Relaxed structures: Pb2SbI

In Pb2SbI, every Pb atom was replaced by Ca, Sn or Ba. Each began in the structure of Pb2SbI, and the atoms and the lattice relaxed within its symmetry.

Pb2SbI (P3m1), unstable to distortion according to a learned potential, relaxed in PBEsol (VASP):
{"group": "P3m1", "cell": {"a": 4.563, "c": 8.765}, "sites": [["I", "1c", "2/3", "1/3", 0.0261], ["Pb", "1b", "1/3", "2/3", 0.2472], ["Pb", "1c", "2/3", "1/3", 0.625], ["Sb", "1a", 0, 0, 0.4503]]}

Ba2SbI (P3m1), held on the lattice of Pb2SbI, relaxed in PBEsol (VASP):
{"group": "P3m1", "cell": {"a": 4.563, "c": 8.765}, "sites": [["Ba", "1b", "1/3", "2/3", 0.2362], ["Ba", "1c", "2/3", "1/3", 0.6505], ["I", "1c", "2/3", "1/3", 0.0106], ["Sb", "1a", 0, 0, 0.4512]]}
